Relaxed surfaces of NHf2Bi2 (R-3m)

Miller indices refer to the conventional cell with roughly a = 3.3 Å, c = 33.0 Å. A slab's termination, or an adsorbate's site, needn't be the most stable one. Unless it was free, the lattice is the bulk crystal's, which may come from another functional.

A (0001) slab (2 Bi, 2 Hf and 1 N atoms), relaxed in RPBE:
5
Lattice="3.3346 0 0 -1.6673 2.8878 0 0 0 22.3929" pbc="T T F"
Bi 0 0 7.404
Hf 1.667 0.963 9.963
N 0 1.925 11.196
Hf 0 0 12.43
Bi 1.667 0.963 14.989

A (0001) slab with O added as an adsorbate (6 Bi, 6 Hf, 3 N and 1 O atoms), relaxed in RPBE with the first 9 atoms held:
16
Lattice="0 5.7756 0 -5.0018 2.8878 0 0 0 22.3929" pbc="T T F"
Bi 0 0 6.154
Bi -1.667 2.888 6.154
Bi -3.335 5.776 6.154
Hf -1.667 0.963 8.713
Hf -3.335 3.85 8.713
Hf 0 3.85 8.713
N -3.335 1.925 9.946
N 0 1.925 9.946
N -1.667 4.813 9.946
Hf -4.989 2.88 11.178
Hf -1.68 2.88 11.178
Hf -3.335 5.791 11.178
Bi -1.641 0.948 13.831
Bi -0.026 3.835 13.831
Bi -3.335 3.88 13.831
O -3.335 1.925 15.009

A (0001) slab with O added as an adsorbate (6 Bi, 6 Hf, 3 N and 1 O atoms), relaxed in RPBE with the first 9 atoms held:
16
Lattice="0 5.7756 0 -5.0018 2.8878 0 0 0 22.3929" pbc="T T F"
Bi 0 0 6.154
Bi -1.667 2.888 6.154
Bi -3.335 5.776 6.154
Hf -1.667 0.963 8.713
Hf -3.335 3.85 8.713
Hf 0 3.85 8.713
N -3.335 1.925 9.946
N 0 1.925 9.946
N -1.667 4.813 9.946
Hf 0 0 11.228
Hf -1.667 2.888 11.169
Hf -3.334 5.776 11.169
O -0.001 0 13.25
Bi -1.937 1.118 13.791
Bi -0.001 3.54 13.79
Bi -3.066 4.007 13.79

A (0001) slab with S added as an adsorbate (6 Bi, 6 Hf, 3 N and 1 S atoms), relaxed in RPBE with the first 9 atoms held:
16
Lattice="0 5.7756 0 -5.0018 2.8878 0 0 0 22.3929" pbc="T T F"
Bi 0 0 6.154
Bi -1.667 2.888 6.154
Bi -3.335 5.776 6.154
Hf -1.667 0.963 8.713
Hf -3.335 3.85 8.713
Hf 0 3.85 8.713
N -3.335 1.925 9.946
N 0 1.925 9.946
N -1.667 4.813 9.946
Hf -4.989 2.88 11.193
Hf -1.682 2.881 11.192
Hf -3.336 5.792 11.192
Bi -1.641 0.948 13.851
Bi -0.033 3.834 13.854
Bi -3.337 3.887 13.854
S -3.347 1.932 15.848

A (0001) slab with S added as an adsorbate (6 Bi, 6 Hf, 3 N and 1 S atoms), relaxed in RPBE with the first 9 atoms held:
16
Lattice="0 5.7756 0 -5.0018 2.8878 0 0 0 22.3929" pbc="T T F"
Bi 0 0 6.154
Bi -1.667 2.888 6.154
Bi -3.335 5.776 6.154
Hf -1.667 0.963 8.713
Hf -3.335 3.85 8.713
Hf 0 3.85 8.713
N -3.335 1.925 9.946
N 0 1.925 9.946
N -1.667 4.813 9.946
Hf -1.667 2.888 11.152
Hf -3.335 5.776 11.152
Hf 0 0 11.288
Bi -1.72 0.993 13.862
Bi 0 3.79 13.862
Bi -3.282 3.881 13.862
S 0 0 15.879

A (0001) slab with S added as an adsorbate (6 Bi, 6 Hf, 3 N and 1 S atoms), relaxed in RPBE with the first 9 atoms held:
16
Lattice="0 5.7756 0 -5.0018 2.8878 0 0 0 22.3929" pbc="T T F"
Bi 0 0 6.154
Bi -1.667 2.888 6.154
Bi -3.335 5.776 6.154
Hf -1.667 0.963 8.713
Hf -3.335 3.85 8.713
Hf 0 3.85 8.713
N -3.335 1.925 9.946
N 0 1.925 9.946
N -1.667 4.813 9.946
Hf -4.984 2.878 11.222
Hf -1.656 2.934 11.196
Hf -3.369 5.743 11.196
Bi -1.934 1.117 13.626
Bi -3.501 3.895 13.813
Bi -0.122 3.972 13.813
S -1.042 0.602 15.868
